Relaxed structures: I4/mmm Ba2ZnN2(001) on F-43m GaAs(100)

2 cells of Ba2ZnN2(001) on 2 of GaAs(100), with [110] along [001]; the film is strained by −3.6% and −3.6% in the plane and +3.3% along its normal. The learned potential PET-MAD placed the film on the substrate, for up to three pairs of terminations. DFT then relaxed up to 6 Å on each side of the interface, with the rest of the substrate held and the rest of the film rigid, and the same atoms of each slab alone.

The interface (16 As, 16 Ba, 16 Ga, 16 N and 8 Zn atoms), relaxed in r2SCAN+rVV10:
72
Lattice="3.9949 3.9949 0 -3.9949 3.9949 0 0 0 60.48" pbc="T T F"
Ga -3.994 3.994 6.646
As -0.006 2.286 6.74
As -0.003 5.702 6.74
Ga 1.994 1.995 8.248
Ga 1.993 5.991 8.247
As -2 3.992 9.695
As 1.999 3.991 9.694
Ga 0 0 11.103
Ga 0 3.995 11.103
As 0 1.998 12.515
As 0 5.992 12.515
Ga -1.998 1.998 13.928
Ga 1.998 1.998 13.928
As -1.998 3.995 15.34
As 1.997 3.995 15.34
Ga 0 0 16.753
Ga 0 3.995 16.753
As 0 1.998 18.165
As 0 5.992 18.165
Ga -1.998 1.998 19.577
Ga 1.998 1.998 19.577
As -1.998 3.995 20.99
As 1.997 3.995 20.99
Ga 0 3.994 22.395
Ga 0 7.988 22.403
As -0.001 2 23.805
As -0.001 5.986 23.805
Ga 1.996 1.997 25.213
Ga 1.997 5.99 25.214
As -2.214 3.994 26.679
As 2.212 3.992 26.682
Ga -0.002 3.977 27.596
Ba -1.975 6.012 29.42
Ba 1.96 6.02 29.415
N -0.004 3.973 29.501
N 0.008 7.878 30.127
Zn -0.008 3.975 31.364
Zn -0.01 7.947 31.893
N -0.014 3.965 33.156
Ba -2.011 5.958 33.712
Ba 1.984 5.958 33.71
N -0.018 7.969 33.717
Ba -0.015 3.958 36.246
Ba -0.015 7.953 36.246
N -2.011 5.955 36.511
N 1.984 5.956 36.511
Zn -2.013 5.956 38.333
Zn 1.982 5.956 38.333
N -2.012 5.955 40.156
N 1.983 5.955 40.156
Ba -0.015 3.959 40.42
Ba -0.015 7.954 40.42
Ba -2.012 5.956 42.916
Ba 1.983 5.956 42.916
N -0.014 3.958 43.181
N -0.014 7.953 43.181
Zn -0.015 3.958 45.003
Zn -0.015 7.953 45.003
N -0.014 3.958 46.826
N -0.014 7.952 46.826
Ba -2.013 5.956 47.09
Ba 1.982 5.956 47.09
Ba -0.018 3.958 49.57
Ba -0.018 7.953 49.57
N -2.016 5.961 49.776
N 1.979 5.961 49.776
Zn -2.011 5.956 51.59
Zn 1.984 5.956 51.59
N -2.005 5.951 53.393
N 1.99 5.951 53.393
Ba -0.007 3.957 53.872
Ba -0.007 7.952 53.872

The strained slab of I4/mmm Ba2ZnN2(001) alone (16 Ba, 16 N and 8 Zn atoms), relaxed in r2SCAN+rVV10:
40
Lattice="3.9949 3.9949 0 -3.9949 3.9949 0 0 0 38.4" pbc="T T F"
Ba 1.917 1.942 7.039
Ba 1.916 5.937 7.039
N -0.133 3.95 7.432
N 3.862 3.949 7.432
Zn -0.058 3.937 9.242
Zn 3.937 3.937 9.243
N -0.015 3.93 11.065
N -0.015 7.926 11.065
Ba -2.024 5.93 11.298
Ba 1.971 5.93 11.298
Ba -0.015 3.931 13.779
Ba -0.015 7.926 13.779
N -2.011 5.928 14.044
N 1.984 5.928 14.044
Zn -2.012 5.929 15.866
Zn 1.983 5.929 15.866
N -2.011 5.928 17.689
N 1.983 5.928 17.689
Ba -0.015 3.932 17.953
Ba -0.015 7.927 17.953
Ba -2.012 5.929 20.449
Ba 1.983 5.929 20.449
N -0.014 3.931 20.714
N -0.014 7.926 20.714
Zn -0.015 3.932 22.537
Zn -0.015 7.926 22.537
N -0.014 3.931 24.359
N -0.014 7.926 24.359
Ba -2.012 5.929 24.623
Ba 1.982 5.929 24.623
Ba -0.018 3.931 27.103
Ba -0.018 7.926 27.103
N -2.015 5.934 27.309
N 1.98 5.934 27.309
Zn -2.01 5.929 29.123
Zn 1.984 5.929 29.123
N -2.005 5.924 30.926
N 1.99 5.924 30.926
Ba -0.006 3.93 31.405
Ba -0.006 7.925 31.405

The interface (16 As, 16 Ba, 16 Ga, 16 N and 8 Zn atoms), relaxed in r2SCAN+rVV10:
72
Lattice="3.9949 3.9949 0 -3.9949 3.9949 0 0 0 64" pbc="T T F"
As 0.002 5.972 7.577
Ga -1.498 5.989 9.363
Ga 1.494 5.989 9.369
As -1.999 3.994 10.689
As 1.998 3.991 10.69
Ga 0 0.022 12.122
Ga -0.001 3.974 12.121
As 0 1.998 13.537
As 0 5.992 13.537
Ga -1.998 1.998 14.949
Ga 1.998 1.998 14.949
As -1.998 3.995 16.362
As 1.997 3.995 16.362
Ga 0 0 17.774
Ga 0 3.995 17.774
As 0 1.998 19.186
As 0 5.992 19.186
Ga -1.998 1.998 20.599
Ga 1.998 1.998 20.599
As -1.998 3.995 22.011
As 1.997 3.995 22.011
Ga 0 0 23.424
Ga 0 3.995 23.424
As -0.027 2 24.801
As -0.016 5.992 24.858
Ga 1.921 2.007 26.24
Ga -1.974 2.005 26.261
As -2.056 4.015 27.667
As 1.971 3.992 27.669
Ga -0.052 4.427 29.036
Ga -0.046 7.468 29.084
As 0.316 2.074 30.378
Ba -1.868 4.115 31.994
Ba 2.081 4.166 31.975
N -0.053 2.125 32.226
N 0.026 6.119 32.673
Zn 0.158 2.129 34.058
Zn 0.073 6.153 34.447
N 0.107 2.152 35.852
Ba -1.897 4.148 36.305
Ba 2.093 4.158 36.302
N 0.1 6.164 36.278
Ba 0.094 2.157 38.821
Ba 0.094 6.152 38.821
N -1.902 4.154 39.086
N 2.093 4.154 39.086
Zn -1.904 4.154 40.909
Zn 2.091 4.154 40.909
N -1.903 4.153 42.731
N 2.092 4.153 42.731
Ba 0.094 2.157 42.995
Ba 0.094 6.152 42.995
Ba -1.903 4.154 45.491
Ba 2.092 4.154 45.491
N 0.095 2.156 45.756
N 0.095 6.151 45.756
Zn 0.094 2.157 47.579
Zn 0.094 6.152 47.579
N 0.095 2.156 49.401
N 0.095 6.151 49.401
Ba -1.904 4.155 49.665
Ba 2.091 4.154 49.665
Ba 0.091 2.157 52.145
Ba 0.091 6.152 52.145
N -1.907 4.159 52.352
N 2.088 4.159 52.352
Zn -1.902 4.154 54.165
Zn 2.093 4.154 54.165
N -1.896 4.149 55.968
N 2.099 4.149 55.968
Ba 0.103 2.155 56.448
Ba 0.103 6.15 56.448
